Relaxed crystal structures

YNiSb (F-43m), relaxed in PBE:
{"group": "F-43m", "cell": {"a": 6.363}, "sites": [["Y", "4a", 0, 0, 0], ["Ni", "4c", 0.25, 0.25, 0.25], ["Sb", "4b", 0.5, 0.5, 0.5]]}

TiCoSb (F-43m), relaxed in PBE:
{"group": "F-43m", "cell": {"a": 5.892}, "sites": [["Ti", "4a", 0, 0, 0], ["Co", "4c", 0.25, 0.25, 0.25], ["Sb", "4b", 0.5, 0.5, 0.5]]}

Ti5SiSb2 (I4/mcm), relaxed in PBE:
{"group": "I4/mcm", "cell": {"a": 10.45, "c": 5.114}, "sites": [["Ti", "4b", 0, 0.5, 0.25], ["Ti", "16k", 0.0726, 0.2088, 0], ["Si", "4a", 0, 0, 0.25], ["Sb", "8h", 0.1644, 0.6644, 0]]}

Ti2B2Sb (P-6m2), relaxed in PBE:
{"group": "P-6m2", "cell": {"a": 3.16, "c": 7.46}, "sites": [["Sb", "1a", 0, 0, 0], ["Ti", "2h", "1/3", "2/3", 0.2974], ["B", "1b", 0, 0, 0.5], ["B", "1f", "2/3", "1/3", 0.5]]}

V3Sb (Pm-3n), relaxed in PBE:
{"group": "Pm-3n", "cell": {"a": 4.931}, "sites": [["Sb", "2a", 0, 0, 0], ["V", "6c", 0.25, 0, 0.5]]}

VFeSb (F-43m), relaxed in PBE:
{"group": "F-43m", "cell": {"a": 5.792}, "sites": [["V", "4a", 0, 0, 0], ["Fe", "4c", 0.25, 0.25, 0.25], ["Sb", "4b", 0.5, 0.5, 0.5]]}

TiGeSb (P4/nmm), relaxed in PBE:
{"group": "P4/nmm", "origin": 2, "cell": {"a": 3.727, "c": 8.26}, "sites": [["Ge", "2a", 0.75, 0.25, 0], ["Ti", "2c", 0.25, 0.25, 0.2475], ["Sb", "2c", 0.25, 0.25, 0.6167]]}

TiSiSb (P4/nmm), relaxed in PBE:
{"group": "P4/nmm", "origin": 2, "cell": {"a": 3.637, "c": 8.222}, "sites": [["Si", "2a", 0.75, 0.25, 0], ["Ti", "2c", 0.25, 0.25, 0.2402], ["Sb", "2c", 0.25, 0.25, 0.6172]]}

Ti3Si4Sb2 (Cmcm), relaxed in PBE:
{"group": "Cmcm", "cell": {"a": 3.605, "b": 46.509, "c": 3.613}, "sites": [["Ti", "4c", 0, 0.0295, 0.25], ["Ti", "4c", 0, 0.3851, 0.25], ["Ti", "4c", 0, 0.2075, 0.25], ["Si", "4c", 0, 0.4826, 0.25], ["Si", "4c", 0, 0.5734, 0.25], ["Si", "4c", 0, 0.9268, 0.25], ["Si", "4c", 0, 0.75, 0.25], ["Sb", "4c", 0, 0.1408, 0.25], ["Sb", "4c", 0, 0.3178, 0.25]]}

VSiSb (P4/nmm), relaxed in PBE:
{"group": "P4/nmm", "origin": 2, "cell": {"a": 3.56, "c": 7.855}, "sites": [["Si", "2a", 0.75, 0.25, 0], ["V", "2c", 0.25, 0.25, 0.2357], ["Sb", "2c", 0.25, 0.25, 0.6237]]}

Ti2VSi4Sb2 (Cmcm), relaxed in PBE:
{"group": "Cmcm", "cell": {"a": 3.581, "b": 45.742, "c": 3.59}, "sites": [["Ti", "4c", 0, 0.03, 0.25], ["V", "4c", 0, 0.3862, 0.25], ["Ti", "4c", 0, 0.2066, 0.25], ["Si", "4c", 0, 0.4824, 0.25], ["Si", "4c", 0, 0.5741, 0.25], ["Si", "4c", 0, 0.926, 0.25], ["Si", "4c", 0, 0.75, 0.25], ["Sb", "4c", 0, 0.1391, 0.25], ["Sb", "4c", 0, 0.3186, 0.25]]}

TiV2Si4Sb2 (Cmcm), relaxed in PBE:
{"group": "Cmcm", "cell": {"a": 3.559, "b": 44.908, "c": 3.567}, "sites": [["Ti", "4c", 0, 0.0307, 0.25], ["V", "4c", 0, 0.3838, 0.25], ["V", "4c", 0, 0.2088, 0.25], ["Si", "4c", 0, 0.482, 0.25], ["Si", "4c", 0, 0.5752, 0.25], ["Si", "4c", 0, 0.9249, 0.25], ["Si", "4c", 0, 0.75, 0.25], ["Sb", "4c", 0, 0.1411, 0.25], ["Sb", "4c", 0, 0.3156, 0.25]]}
